Relaxed crystal structures

Pm31AsN30 (R-3), relaxed in r2SCAN:
{"group": "R-3", "cell": {"a": 20.192, "c": 8.885}, "sites": [["As", "3a", 0, 0, 0], ["Pm", "3b", 0, 0, 0.5], ["Pm", "18f", 0.0805, 0.1264, 0.1788], ["Pm", "18f", 0.9141, 0.1499, 0.1656], ["Pm", "18f", 0.0328, 0.1949, 0.5], ["Pm", "18f", 0.2705, 0.2805, 0.1657], ["Pm", "18f", 0.2256, 0.3537, 0.502], ["N", "18f", 0.9563, 0.0765, 0.3374], ["N", "18f", 0.1965, 0.1636, 0.0004], ["N", "18f", 0.1518, 0.2383, 0.3359], ["N", "18f", 0.9892, 0.2689, 0.3331], ["N", "18f", 0.226, 0.3547, 0.0001]]}

Pm30MgN30S (R-3), relaxed in r2SCAN:
{"group": "R-3", "cell": {"a": 20.101, "c": 8.863}, "sites": [["S", "3a", 0, 0, 0], ["Mg", "3b", 0, 0, 0.5], ["Pm", "18f", 0.0786, 0.1237, 0.1831], ["Pm", "18f", 0.9143, 0.149, 0.1649], ["Pm", "18f", 0.0327, 0.1933, 0.5002], ["Pm", "18f", 0.2704, 0.2809, 0.1655], ["Pm", "18f", 0.2255, 0.3539, 0.5026], ["N", "18f", 0.9561, 0.0764, 0.331], ["N", "18f", 0.1952, 0.1621, -0.0002], ["N", "18f", 0.1499, 0.2362, 0.3361], ["N", "18f", 0.989, 0.2697, 0.3345], ["N", "18f", 0.2259, 0.3549, 0.0026]]}

CaPm30N30S (R-3), relaxed in r2SCAN:
{"group": "R-3", "cell": {"a": 20.139, "c": 8.873}, "sites": [["S", "3a", 0, 0, 0], ["Ca", "3b", 0, 0, 0.5], ["Pm", "18f", 0.0793, 0.1247, 0.1807], ["Pm", "18f", 0.9142, 0.1492, 0.1653], ["Pm", "18f", 0.0328, 0.1941, 0.5002], ["Pm", "18f", 0.2705, 0.2809, 0.1654], ["Pm", "18f", 0.2254, 0.3538, 0.5025], ["N", "18f", 0.9556, 0.0773, 0.3291], ["N", "18f", 0.1953, 0.1621, -0.0003], ["N", "18f", 0.15, 0.2364, 0.3357], ["N", "18f", 0.989, 0.27, 0.3347], ["N", "18f", 0.226, 0.355, 0.0032]]}

Pm31MgN31S (I4mm), relaxed in r2SCAN:
{"group": "I4mm", "cell": {"a": 14.439, "c": 10.227}, "sites": [["S", "2a", 0, 0, 0.0266], ["Mg", "2a", 0, 0, 0.276], ["N", "2a", 0, 0, 0.4999], ["Pm", "2a", 0, 0, 0.7365], ["Pm", "8c", 0.1325, 0.1325, -0.005], ["N", "8c", 0.129, 0.129, 0.2565], ["Pm", "8c", 0.1249, 0.1249, 0.4927], ["N", "8c", 0.1245, 0.1245, 0.7555], ["N", "8c", 0.2507, 0.2507, 0.0032], ["Pm", "8c", 0.2494, 0.2494, 0.2453], ["N", "8d", 0.2508, 0, 0.0025], ["Pm", "8d", 0.2459, 0, 0.2443], ["N", "8d", 0.2497, 0, 0.5025], ["Pm", "8d", 0.2501, 0, 0.7465], ["Pm", "16e", 0.3768, 0.125, -0.0048], ["N", "16e", 0.3756, 0.1251, 0.2528], ["N", "4b", 0, 0.5, 0.0022], ["Pm", "4b", 0, 0.5, 0.2455]]}

CaPm31N31S (I4mm), relaxed in r2SCAN:
{"group": "I4mm", "cell": {"a": 14.454, "c": 10.264}, "sites": [["S", "2a", 0, 0, 0.009], ["Ca", "2a", 0, 0, 0.2657], ["N", "2a", 0, 0, 0.5056], ["Pm", "2a", 0, 0, 0.7357], ["Pm", "8c", 0.1329, 0.1329, -0.0049], ["N", "8c", 0.1293, 0.1293, 0.2553], ["Pm", "8c", 0.1254, 0.1254, 0.4939], ["N", "8c", 0.1253, 0.1253, 0.7547], ["N", "8c", 0.2509, 0.2509, 0.0032], ["Pm", "8c", 0.2497, 0.2497, 0.2452], ["N", "8d", 0.251, 0, 0.003], ["Pm", "8d", 0.2478, 0, 0.2442], ["N", "8d", 0.2501, 0, 0.5031], ["Pm", "8d", 0.25, 0, 0.7465], ["Pm", "16e", 0.377, 0.125, -0.005], ["N", "16e", 0.3758, 0.1249, 0.2534], ["N", "4b", 0, 0.5, 0.0026], ["Pm", "4b", 0, 0.5, 0.2453]]}

CaPm30PtN30 (R-3), relaxed in r2SCAN:
{"group": "R-3", "cell": {"a": 20.168, "c": 8.888}, "sites": [["Pt", "3a", 0, 0, 0], ["Ca", "3b", 0, 0, 0.5], ["Pm", "18f", 0.0798, 0.1257, 0.1834], ["Pm", "18f", 0.9143, 0.149, 0.1649], ["Pm", "18f", 0.0329, 0.1946, 0.5003], ["Pm", "18f", 0.2708, 0.2811, 0.1649], ["Pm", "18f", 0.2255, 0.3537, 0.5035], ["N", "18f", 0.9553, 0.0778, 0.3301], ["N", "18f", 0.1968, 0.1632, -0.0007], ["N", "18f", 0.1497, 0.2359, 0.3351], ["N", "18f", 0.9889, 0.27, 0.3351], ["N", "18f", 0.226, 0.355, 0.0041]]}

Pm30CdN30S (R-3), relaxed in r2SCAN:
{"group": "R-3", "cell": {"a": 20.125, "c": 8.871}, "sites": [["S", "3a", 0, 0, 0], ["Cd", "3b", 0, 0, 0.5], ["Pm", "18f", 0.0787, 0.124, 0.1827], ["Pm", "18f", 0.9141, 0.1492, 0.1642], ["Pm", "18f", 0.0328, 0.1937, 0.5004], ["Pm", "18f", 0.2705, 0.281, 0.1653], ["Pm", "18f", 0.2256, 0.3538, 0.5027], ["N", "18f", 0.9548, 0.0786, 0.3257], ["N", "18f", 0.1955, 0.1621, -0.0006], ["N", "18f", 0.1494, 0.2357, 0.3363], ["N", "18f", 0.989, 0.2702, 0.3352], ["N", "18f", 0.226, 0.3549, 0.0043]]}

Pm29CdN29S (C2/m), relaxed in r2SCAN:
{"group": "C2/m", "cell": {"a": 11.429, "b": 15.348, "c": 11.443, "beta": 90}, "sites": [["S", "2a", 0, 0, 0], ["Cd", "2b", 0, 0.5, 0], ["Pm", "4g", 0, 0.1775, 0], ["N", "4g", 0, 0.3297, 0], ["Pm", "4i", 0.2172, 0, 0.8959], ["N", "8j", 0.2028, 0.1658, 0.8997], ["Pm", "8j", 0.2003, 0.3366, 0.9003], ["N", "4i", 0.2089, 0.5, 0.8947], ["Pm", "4i", 0.1063, 0, 0.2132], ["N", "8j", 0.0997, 0.1683, 0.2014], ["Pm", "8j", 0.0986, 0.334, 0.2004], ["N", "4i", 0.1028, 0.5, 0.2116], ["N", "4i", 0.1005, 0, 0.6984], ["Pm", "8j", 0.1001, 0.1657, 0.7014], ["N", "8j", 0.0997, 0.3343, 0.7012], ["Pm", "4i", 0.0966, 0.5, 0.7022], ["N", "4i", 0.1998, 0, 0.4019], ["Pm", "8j", 0.2004, 0.1684, 0.401], ["N", "8j", 0.1998, 0.3319, 0.401], ["Pm", "4i", 0.1993, 0.5, 0.4028], ["Pm", "2c", 0, 0, 0.5], ["N", "4h", 0, 0.1669, 0.5], ["Pm", "4h", 0, 0.3329, 0.5], ["N", "2d", 0, 0.5, 0.5]]}

Pm29CdN29S (P4/m), relaxed in r2SCAN:
{"group": "P4/m", "cell": {"a": 8.085, "c": 15.35}, "sites": [["S", "1a", 0, 0, 0], ["Cd", "1c", 0.5, 0.5, 0], ["Pm", "4j", 0.3189, 0.1143, 0], ["N", "4j", 0.1876, 0.3941, 0], ["Pm", "2g", 0, 0, 0.1778], ["N", "2h", 0.5, 0.5, 0.1747], ["N", "8l", 0.3004, 0.1037, 0.1682], ["Pm", "8l", 0.2031, 0.3975, 0.1667], ["N", "2g", 0, 0, 0.3345], ["Pm", "2h", 0.5, 0.5, 0.333], ["Pm", "8l", 0.3032, 0.0998, 0.3345], ["N", "8l", 0.198, 0.4004, 0.3342], ["Pm", "1b", 0, 0, 0.5], ["N", "1d", 0.5, 0.5, 0.5], ["N", "4k", 0.2994, 0.1013, 0.5], ["Pm", "4k", 0.2012, 0.3989, 0.5]]}

CaPm31N31S (P-1), relaxed in r2SCAN:
{"group": "P-1", "cell": {"a": 9.576, "b": 9.572, "c": 12.538, "alpha": 77.39, "beta": 90.03, "gamma": 106.62}, "sites": [["S", "1a", 0, 0, 0], ["Ca", "1e", 0.5, 0.5, 0], ["N", "1b", 0, 0, 0.5], ["Pm", "1h", 0.5, 0.5, 0.5], ["N", "2i", 0.8724, 0.3134, 0.0319], ["Pm", "2i", 0.3709, 0.8108, 0.0323], ["N", "2i", 0.7558, 0.626, 0.0644], ["Pm", "2i", 0.2687, 0.1353, 0.065], ["N", "2i", 0.6246, 0.9351, 0.0936], ["Pm", "2i", 0.128, 0.4343, 0.0927], ["N", "2i", 0.5015, 0.2446, 0.1295], ["Pm", "2i", -0.0017, 0.7327, 0.1334], ["N", "2i", 0.3714, 0.5639, 0.1609], ["Pm", "2i", 0.8666, 0.0661, 0.1668], ["N", "2i", 0.2522, 0.8754, 0.1885], ["Pm", "2i", 0.7462, 0.3757, 0.1867], ["N", "2i", 0.1257, 0.1891, 0.2191], ["Pm", "2i", 0.6243, 0.6878, 0.2171], ["N", "2i", -0.0009, 0.4984, 0.2525], ["Pm", "2i", 0.4979, -0.0011, 0.252], ["N", "2i", 0.8752, 0.8126, 0.2827], ["Pm", "2i", 0.3768, 0.3156, 0.2809], ["N", "2i", 0.75, 0.125, 0.3139], ["Pm", "2i", 0.2523, 0.6242, 0.3125], ["N", "2i", 0.6241, 0.4373, 0.3435], ["Pm", "2i", 0.1239, 0.9379, 0.3425], ["N", "2i", 0.5, 0.7494, 0.3765], ["Pm", "2i", 0.0002, 0.2508, 0.3769], ["N", "2i", 0.375, 0.0617, 0.407], ["Pm", "2i", 0.8738, 0.5609, 0.4079], ["N", "2i", 0.2503, 0.3745, 0.4382], ["Pm", "2i", 0.7489, 0.873, 0.4402], ["N", "2i", 0.1242, 0.6873, 0.4701], ["Pm", "2i", 0.625, 0.1875, 0.4695]]}

Pm30SnN30S (R-3), relaxed in HSEsol:
{"group": "R-3", "cell": {"a": 19.912, "c": 8.76}, "sites": [["Pm", "18f", 0.01, 0.2805, 0.668], ["Pm", "18f", 0.0205, 0.5589, 0.3312], ["Pm", "18f", 0.033, 0.8383, 0.9992], ["Pm", "18f", 0.045, 0.1251, 0.6799], ["Pm", "18f", 0.0858, 0.2364, 0.336], ["Sn", "3a", 0, 0, 0], ["N", "18f", 0.0105, 0.2789, 0.165], ["N", "18f", 0.0214, 0.559, 0.8368], ["N", "18f", 0.032, 0.8393, 0.4999], ["N", "18f", 0.0411, 0.1128, 0.1581], ["N", "18f", 0.0869, 0.2374, 0.8355], ["S", "3b", 0, 0, 0.5]]}

CaPm31N31S (P1), relaxed in HSEsol:
{"group": "P1", "cell": {"a": 9.497, "b": 8.792, "c": 13.9, "alpha": 77.78, "beta": 73, "gamma": 71.93}, "sites": [["S", "1a", -0.001, 0.0039, 0.0015], ["Ca", "1a", 0.5959, 0.6299, 0.0294], ["N", "1a", 0.5899, 0.1291, 0.0344], ["N", "1a", 0.1871, 0.2546, 0.0657], ["N", "1a", 0.7837, 0.3735, 0.0985], ["N", "1a", 0.3703, 0.4996, 0.13], ["N", "1a", 0.9637, 0.6288, 0.16], ["N", "1a", 0.5597, 0.756, 0.1944], ["N", "1a", 0.1569, 0.8768, 0.2223], ["N", "1a", 0.7472, 0.0043, 0.2546], ["N", "1a", 0.3401, 0.1293, 0.2858], ["N", "1a", 0.9347, 0.2542, 0.3162], ["N", "1a", 0.5288, 0.3804, 0.3467], ["N", "1a", 0.1234, 0.5033, 0.3779], ["N", "1a", 0.7168, 0.6279, 0.4101], ["N", "1a", 0.3102, 0.7546, 0.44], ["N", "1a", 0.9037, 0.88, 0.4717], ["N", "1a", 0.4985, 0.0052, 0.5028], ["N", "1a", 0.0913, 0.1291, 0.5339], ["N", "1a", 0.6856, 0.2533, 0.5644], ["N", "1a", 0.2795, 0.3793, 0.5967], ["N", "1a", 0.8733, 0.5062, 0.6261], ["N", "1a", 0.4655, 0.6308, 0.6575], ["N", "1a", 0.0618, 0.7527, 0.6876], ["N", "1a", 0.6542, 0.8793, 0.7221], ["N", "1a", 0.2494, 0.0059, 0.7503], ["N", "1a", 0.842, 0.1304, 0.7824], ["N", "1a", 0.4373, 0.2579, 0.8132], ["N", "1a", 0.0265, 0.3826, 0.8459], ["N", "1a", 0.6229, 0.5033, 0.8723], ["N", "1a", 0.2196, 0.6272, 0.9091], ["N", "1a", 0.8161, 0.7584, 0.9369], ["N", "1a", 0.3999, 0.8857, 0.9696], ["Pm", "1a", 0.0006, 0.5066, -0.0021], ["Pm", "1a", 0.2062, 0.7389, 0.0632], ["Pm", "1a", 0.7666, 0.8687, 0.0968], ["Pm", "1a", 0.3732, 0.0057, 0.1222], ["Pm", "1a", 0.9676, 0.1417, 0.1648], ["Pm", "1a", 0.5672, 0.2551, 0.1839], ["Pm", "1a", 0.1607, 0.3799, 0.2182], ["Pm", "1a", 0.7496, 0.5064, 0.249], ["Pm", "1a", 0.3479, 0.6296, 0.2801], ["Pm", "1a", 0.94, 0.7573, 0.3084], ["Pm", "1a", 0.5317, 0.8823, 0.3426], ["Pm", "1a", 0.1286, 0.0041, 0.3748], ["Pm", "1a", 0.7191, 0.1302, 0.4058], ["Pm", "1a", 0.3144, 0.2565, 0.4354], ["Pm", "1a", 0.9086, 0.3824, 0.4668], ["Pm", "1a", 0.5024, 0.5062, 0.4979], ["Pm", "1a", 0.0955, 0.6305, 0.5288], ["Pm", "1a", 0.6905, 0.7552, 0.5598], ["Pm", "1a", 0.2854, 0.8808, 0.5909], ["Pm", "1a", 0.8764, 0.0077, 0.6211], ["Pm", "1a", 0.4722, 0.1303, 0.6529], ["Pm", "1a", 0.0645, 0.2548, 0.6861], ["Pm", "1a", 0.6578, 0.3818, 0.7157], ["Pm", "1a", 0.2538, 0.5057, 0.7458], ["Pm", "1a", 0.8437, 0.6318, 0.7782], ["Pm", "1a", 0.4397, 0.7565, 0.8116], ["Pm", "1a", 0.0345, 0.8731, 0.8329], ["Pm", "1a", 0.6315, 0.0021, 0.8736], ["Pm", "1a", 0.2343, 0.1363, 0.8988], ["Pm", "1a", 0.8029, 0.2744, 0.9321], ["Pm", "1a", 0.4089, 0.3806, 0.9663]]}

Pm31YbN31S (P-1), relaxed in HSEsol:
{"group": "P-1", "cell": {"a": 9.477, "b": 9.479, "c": 12.412, "alpha": 77.43, "beta": 90.01, "gamma": 106.62}, "sites": [["S", "1a", 0, 0, 0], ["Yb", "1e", 0.5, 0.5, 0], ["N", "1b", 0, 0, 0.5], ["Pm", "1h", 0.5, 0.5, 0.5], ["N", "2i", 0.8746, 0.3134, 0.0313], ["Pm", "2i", 0.3715, 0.8108, 0.0319], ["N", "2i", 0.7424, 0.6211, 0.0607], ["Pm", "2i", 0.2681, 0.1349, 0.0655], ["N", "2i", 0.6242, 0.9375, 0.0943], ["Pm", "2i", 0.1276, 0.4343, 0.0928], ["N", "2i", 0.5021, 0.2584, 0.1222], ["Pm", "2i", 0.0003, 0.7338, 0.1334], ["N", "2i", 0.3778, 0.5607, 0.1528], ["Pm", "2i", 0.8668, 0.0663, 0.1666], ["N", "2i", 0.2505, 0.8732, 0.188], ["Pm", "2i", 0.7467, 0.3756, 0.1871], ["N", "2i", 0.1255, 0.188, 0.2193], ["Pm", "2i", 0.6249, 0.688, 0.2171], ["N", "2i", 0.0003, 0.4989, 0.2513], ["Pm", "2i", 0.4983, -0.0027, 0.2524], ["N", "2i", 0.8747, 0.8115, 0.282], ["Pm", "2i", 0.3767, 0.3153, 0.281], ["N", "2i", 0.7479, 0.1252, 0.3137], ["Pm", "2i", 0.2521, 0.6241, 0.3132], ["N", "2i", 0.6249, 0.4375, 0.3438], ["Pm", "2i", 0.1242, 0.9379, 0.3427], ["N", "2i", 0.4994, 0.7507, 0.3744], ["Pm", "2i", 0.0006, 0.2508, 0.3769], ["N", "2i", 0.3753, 0.0628, 0.4058], ["Pm", "2i", 0.8739, 0.5611, 0.4077], ["N", "2i", 0.2505, 0.3753, 0.4371], ["Pm", "2i", 0.7492, 0.8734, 0.44], ["N", "2i", 0.1254, 0.6868, 0.4686], ["Pm", "2i", 0.625, 0.1877, 0.4691]]}

Pm31ZnN31S (Cm), relaxed in HSEsol:
{"group": "Cm", "cell": {"a": 12.362, "b": 14.345, "c": 11.93, "beta": 100.41}, "sites": [["S", "2a", 0.0287, 0, 0.0172], ["Zn", "2a", 0.192, 0, 0.1869], ["N", "2a", 0.4999, 0, -0.0004], ["Pm", "2a", 0.6836, 0, 0.1267], ["N", "2a", 0.3703, 0, 0.2512], ["N", "2a", 0.8761, 0, 0.2495], ["Pm", "2a", 0.0586, 0, 0.3775], ["Pm", "2a", 0.5586, 0, 0.3752], ["N", "2a", 0.2531, 0, 0.5009], ["N", "2a", 0.7502, 0, 0.4971], ["Pm", "2a", 0.4347, 0, 0.6285], ["Pm", "2a", 0.9367, 0, 0.6272], ["N", "2a", 0.1293, 0, 0.7479], ["N", "2a", 0.6298, 0, 0.7515], ["Pm", "2a", 0.3056, 0, 0.8825], ["Pm", "2a", 0.8058, 0, 0.8731], ["N", "4b", 0.2594, 0.1369, 0.9887], ["N", "4b", 0.7546, 0.1224, -0.0007], ["Pm", "4b", 0.4288, 0.1235, 0.1246], ["Pm", "4b", 0.9294, 0.1302, 0.1333], ["N", "4b", 0.1281, 0.1246, 0.2569], ["N", "4b", 0.6266, 0.1255, 0.2484], ["Pm", "4b", 0.3102, 0.1247, 0.3774], ["Pm", "4b", 0.8079, 0.1251, 0.3771], ["N", "4b", 0.0024, 0.1256, 0.4989], ["N", "4b", 0.5039, 0.1252, 0.4987], ["Pm", "4b", 0.1871, 0.1249, 0.6255], ["Pm", "4b", 0.6852, 0.1249, 0.6248], ["N", "4b", 0.3798, 0.1252, 0.7465], ["N", "4b", 0.8814, 0.1233, 0.7477], ["Pm", "4b", 0.0674, 0.1338, 0.8686], ["Pm", "4b", 0.5585, 0.1236, 0.8774], ["N", "4b", 0.0048, 0.2495, -0.002], ["Pm", "4b", 0.1824, 0.2433, 0.1245], ["N", "4b", 0.3763, 0.2479, 0.2494], ["Pm", "4b", 0.0608, 0.2497, 0.3761], ["N", "4b", 0.2525, 0.2511, 0.4999], ["Pm", "4b", 0.4358, 0.2494, 0.6244], ["N", "4b", 0.1279, 0.2511, 0.747], ["Pm", "4b", 0.3136, 0.2534, 0.8755]]}

Pm31CdN31S (Cm), relaxed in HSEsol:
{"group": "Cm", "cell": {"a": 12.427, "b": 14.342, "c": 11.887, "beta": 100.1}, "sites": [["S", "2a", 0.0147, 0, 0.0121], ["Cd", "2a", 0.2146, 0, 0.1295], ["N", "2a", 0.5013, 0, 0.003], ["Pm", "2a", 0.6866, 0, 0.1244], ["N", "2a", 0.3824, 0, 0.2557], ["N", "2a", 0.8765, 0, 0.253], ["Pm", "2a", 0.0621, 0, 0.3668], ["Pm", "2a", 0.5612, 0, 0.3738], ["N", "2a", 0.2513, 0, 0.5013], ["N", "2a", 0.7521, 0, 0.502], ["Pm", "2a", 0.4352, 0, 0.6239], ["Pm", "2a", 0.9373, 0, 0.6226], ["N", "2a", 0.1277, 0, 0.7517], ["N", "2a", 0.6275, 0, 0.7541], ["Pm", "2a", 0.3085, 0, 0.876], ["Pm", "2a", 0.8051, 0, 0.8695], ["N", "4b", 0.2575, 0.1305, 0.9972], ["N", "4b", 0.753, 0.1245, 0.0035], ["Pm", "4b", 0.436, 0.1234, 0.1232], ["Pm", "4b", 0.9294, 0.1336, 0.1316], ["N", "4b", 0.1245, 0.1331, 0.2617], ["N", "4b", 0.6274, 0.1243, 0.2532], ["Pm", "4b", 0.3087, 0.124, 0.3713], ["Pm", "4b", 0.8097, 0.125, 0.3753], ["N", "4b", 0.0014, 0.1255, 0.5037], ["N", "4b", 0.5024, 0.1242, 0.5051], ["Pm", "4b", 0.1864, 0.1246, 0.6208], ["Pm", "4b", 0.6858, 0.1252, 0.6231], ["N", "4b", 0.3779, 0.1248, 0.7517], ["N", "4b", 0.8788, 0.1244, 0.7535], ["Pm", "4b", 0.065, 0.1321, 0.8652], ["Pm", "4b", 0.5599, 0.1241, 0.8739], ["N", "4b", 0.0028, 0.2502, 0.0028], ["Pm", "4b", 0.1828, 0.2439, 0.124], ["N", "4b", 0.3753, 0.2475, 0.2532], ["Pm", "4b", 0.0611, 0.2511, 0.3752], ["N", "4b", 0.2521, 0.2508, 0.5037], ["Pm", "4b", 0.4354, 0.2487, 0.6216], ["N", "4b", 0.1274, 0.2514, 0.7516], ["Pm", "4b", 0.3127, 0.2506, 0.8743]]}

Pm32PN31 (Cm), relaxed in r2SCAN:
{"group": "Cm", "cell": {"a": 12.541, "b": 14.508, "c": 12.023, "beta": 100.15}, "sites": [["P", "2a", -0.0016, 0, 0.0061], ["Pm", "2a", 0.2009, 0, 0.1331], ["N", "2a", 0.4983, 0, 0.0068], ["Pm", "2a", 0.6917, 0, 0.1269], ["N", "2a", 0.3759, 0, 0.2594], ["N", "2a", 0.8712, 0, 0.2605], ["Pm", "2a", 0.0639, 0, 0.3758], ["Pm", "2a", 0.5651, 0, 0.3773], ["N", "2a", 0.248, 0, 0.5068], ["N", "2a", 0.7482, 0, 0.5064], ["Pm", "2a", 0.4392, 0, 0.6271], ["Pm", "2a", 0.9398, 0, 0.6272], ["N", "2a", 0.1248, 0, 0.7543], ["N", "2a", 0.62, 0, 0.7557], ["Pm", "2a", 0.3143, 0, 0.877], ["Pm", "2a", 0.8035, 0, 0.8676], ["N", "4b", 0.2505, 0.1254, 0.0068], ["N", "4b", 0.7448, 0.1272, 0.0072], ["Pm", "4b", 0.4419, 0.1239, 0.1272], ["Pm", "4b", 0.935, 0.134, 0.1357], ["N", "4b", 0.1239, 0.1269, 0.2604], ["N", "4b", 0.623, 0.1249, 0.2577], ["Pm", "4b", 0.3148, 0.1254, 0.3787], ["Pm", "4b", 0.8137, 0.1246, 0.379], ["N", "4b", -0.002, 0.1253, 0.5073], ["N", "4b", 0.4978, 0.1249, 0.5072], ["Pm", "4b", 0.1901, 0.1245, 0.6258], ["Pm", "4b", 0.6887, 0.126, 0.6259], ["N", "4b", 0.3725, 0.1253, 0.7567], ["N", "4b", 0.8716, 0.1258, 0.7537], ["Pm", "4b", 0.0692, 0.1304, 0.8703], ["Pm", "4b", 0.5631, 0.1248, 0.8776], ["N", "4b", -0.0022, 0.2528, 0.0076], ["Pm", "4b", 0.1875, 0.2483, 0.127], ["N", "4b", 0.3724, 0.2491, 0.2586], ["Pm", "4b", 0.0653, 0.2506, 0.3791], ["N", "4b", 0.248, 0.2499, 0.5069], ["Pm", "4b", 0.4389, 0.2498, 0.6264], ["N", "4b", 0.1236, 0.2525, 0.7543], ["Pm", "4b", 0.3164, 0.2515, 0.8778]]}
